Relaxed structures: CaPb2O2Cl2

Sheets with different numbers of (001) layers were taken from layered CaPb2O2Cl2, stacked as in the bulk. Indices refer to the conventional cell of the ordered crystal (C2/m). Each sheet stands free in vacuum, and its atoms and in-plane lattice relaxed.

CaPb2O2Cl2 (C2/m), relaxed in rVV10 (our DFT code):
{"group": "C2/m", "cell": {"a": 12.961, "b": 3.877, "c": 7.758, "beta": 124.69}, "sites": [["Ca", "2a", 0, 0, 0], ["Cl", "4i", 0.0691, 0.5, 0.3019], ["O", "4i", 0.1958, 0, 0.0721], ["Pb", "4i", 0.1826, 0, 0.7583]]}

CaPb2O2Cl2 (C2/m), relaxed in vdW-DF2 (SIESTA):
{"group": "C2/m", "cell": {"a": 13.35, "b": 4.01, "c": 7.678, "beta": 121.13}, "sites": [["Ca", "2a", 0, 0, 0], ["Cl", "4i", 0.0571, 0.5, 0.2982], ["O", "4i", 0.1895, 0, 0.0689], ["Pb", "4i", 0.1968, 0, 0.7626]]}

A sheet of CaPb2O2Cl2 (C2/m), 1 layer, relaxed in r2SCAN+rVV10 (our DFT code):
7
Lattice="6.6249 -0.0096 0 -1.0938 3.6561 0 0 0 16.852" pbc="T T F"
Cl -0.067 1.972 6.547
Pb 3.179 0.951 6.913
O 3.404 3.01 7.974
Ca 0 0 8.426
O 2.127 0.636 8.878
Pb 2.352 2.695 9.939
Cl 5.598 1.675 10.305

A sheet of CaPb2O2Cl2 (C2/m), 1 layer, relaxed in rVV10 (our DFT code):
7
Lattice="6.6873 -0.0215 0 -1.1106 3.7121 0 0 0 16.852" pbc="T T F"
Cl -0.072 2.001 6.529
Pb 3.202 0.958 6.883
O 3.444 3.053 7.952
Ca 0 0 8.426
O 2.132 0.638 8.9
Pb 2.374 2.733 9.969
Cl 5.649 1.69 10.323

A sheet of CaPb2O2Cl2 (C2/m), 1 layer, relaxed in vdW-DF2 (SIESTA):
7
Lattice="6.8416 -0.0373 0 -1.1447 3.826 0 0 0 16.852" pbc="T T F"
Cl -0.093 2.056 6.5
Pb 3.288 0.984 6.854
O 3.534 3.142 7.939
Ca 0 0 8.426
O 2.163 0.647 8.913
Pb 2.409 2.805 9.998
Cl 5.79 1.732 10.352

A sheet of CaPb2O2Cl2 (C2/m), 2 layers, relaxed in r2SCAN+rVV10 (our DFT code):
14
Lattice="6.6538 -0.001 0 -1.0939 3.6562 0 0 0 23.2319" pbc="T T F"
Cl -0.061 1.973 6.522
Pb 3.213 0.961 6.898
O 3.447 3.023 7.952
Ca 0.011 0.003 8.388
O 2.135 0.639 8.85
Pb 2.35 2.695 9.926
Cl 5.703 1.706 10.314
Cl 2.35 0.703 12.918
Pb 4.608 3.37 13.306
O 5.917 1.77 14.382
Ca 1.387 2.407 14.844
O 3.511 3.042 15.28
Pb 4.84 1.448 16.334
Cl 1.46 0.437 16.71

A sheet of CaPb2O2Cl2 (C2/m), 2 layers, relaxed in rVV10 (our DFT code):
14
Lattice="6.7226 -0.0112 0 -1.1107 3.7126 0 0 0 23.2319" pbc="T T F"
Cl -0.043 2.01 6.522
Pb 3.263 0.976 6.893
O 3.513 3.073 7.955
Ca 0.031 0.009 8.399
O 2.159 0.646 8.889
Pb 2.382 2.735 9.979
Cl 5.782 1.73 10.347
Cl 2.35 0.703 12.884
Pb 4.639 3.41 13.253
O 5.973 1.787 14.343
Ca 1.378 2.435 14.833
O 3.508 3.072 15.277
Pb 4.868 1.457 16.339
Cl 1.452 0.434 16.71

A sheet of CaPb2O2Cl2 (C2/m), 2 layers, relaxed in vdW-DF2 (SIESTA):
14
Lattice="6.9022 -0.0235 0 -1.147 3.8339 0 0 0 23.2319" pbc="T T F"
Cl -0.375 1.976 6.387
Pb 3.068 0.918 6.775
O 3.32 3.082 7.855
Ca 5.489 3.731 8.284
O 1.889 0.565 8.796
Pb 2.116 2.722 9.91
Cl 5.65 1.69 10.275
Cl 2.695 0.806 12.957
Pb 5.082 3.609 13.322
O -0.447 1.955 14.436
Ca 1.709 2.6 14.948
O 3.877 3.249 15.377
Pb 5.276 1.579 16.457
Cl 1.817 0.544 16.845
